Relaxed crystal structures

LaPd2In (P63/mmc), relaxed in PBE:
{"group": "P6_3/mmc", "cell": {"a": 4.703, "c": 9.388}, "sites": [["La", "2c", "1/3", "2/3", 0.25], ["Pd", "4f", "1/3", "2/3", 0.5782], ["In", "2a", 0, 0, 0]]}

Pt2HfAl (P63/mmc), relaxed in PBE:
{"group": "P6_3/mmc", "cell": {"a": 4.289, "c": 8.667}, "sites": [["Hf", "2c", "1/3", "2/3", 0.25], ["Pt", "4f", "1/3", "2/3", 0.5874], ["Al", "2a", 0, 0, 0]]}

Pt2ZrAl (P63/mmc), relaxed in PBE:
{"group": "P6_3/mmc", "cell": {"a": 4.301, "c": 8.706}, "sites": [["Zr", "2c", "1/3", "2/3", 0.25], ["Pt", "4f", "1/3", "2/3", 0.5871], ["Al", "2a", 0, 0, 0]]}

Ir2HfGe (P63/mmc), relaxed in PBE:
{"group": "P6_3/mmc", "cell": {"a": 4.231, "c": 8.712}, "sites": [["Hf", "2c", "1/3", "2/3", 0.25], ["Ir", "4f", "1/3", "2/3", 0.5921], ["Ge", "2a", 0, 0, 0]]}

Ir2TaGa (P63/mmc), relaxed in PBE:
{"group": "P6_3/mmc", "cell": {"a": 4.2, "c": 8.464}, "sites": [["Ta", "2c", "1/3", "2/3", 0.25], ["Ir", "4f", "1/3", "2/3", 0.5941], ["Ga", "2a", 0, 0, 0]]}

Ir2NbGa (P63/mmc), relaxed in PBE:
{"group": "P6_3/mmc", "cell": {"a": 4.204, "c": 8.457}, "sites": [["Nb", "2c", "1/3", "2/3", 0.25], ["Ir", "4f", "1/3", "2/3", 0.5943], ["Ga", "2a", 0, 0, 0]]}

Ir2NbAl (P63/mmc), relaxed in PBE:
{"group": "P6_3/mmc", "cell": {"a": 4.181, "c": 8.478}, "sites": [["Nb", "2c", "1/3", "2/3", 0.25], ["Ir", "4f", "1/3", "2/3", 0.595], ["Al", "2a", 0, 0, 0]]}

Ir2NbAl (Fm-3m), relaxed in PBE:
{"group": "Fm-3m", "cell": {"a": 6.281}, "sites": [["Nb", "4b", 0.5, 0.5, 0.5], ["Ir", "8c", 0.25, 0.25, 0.25], ["Al", "4a", 0, 0, 0]]}

Pt2TaAl (P63/mmc), relaxed in PBE:
{"group": "P6_3/mmc", "cell": {"a": 4.269, "c": 8.369}, "sites": [["Ta", "2c", "1/3", "2/3", 0.25], ["Pt", "4f", "1/3", "2/3", 0.5866], ["Al", "2a", 0, 0, 0]]}

Ir2ZrGa (P63/mmc), relaxed in PBE:
{"group": "P6_3/mmc", "cell": {"a": 4.262, "c": 8.688}, "sites": [["Zr", "2c", "1/3", "2/3", 0.25], ["Ir", "4f", "1/3", "2/3", 0.596], ["Ga", "2a", 0, 0, 0]]}

Ir2ZrAl (P63/mmc), relaxed in PBE:
{"group": "P6_3/mmc", "cell": {"a": 4.23, "c": 8.749}, "sites": [["Zr", "2c", "1/3", "2/3", 0.25], ["Ir", "4f", "1/3", "2/3", 0.5971], ["Al", "2a", 0, 0, 0]]}
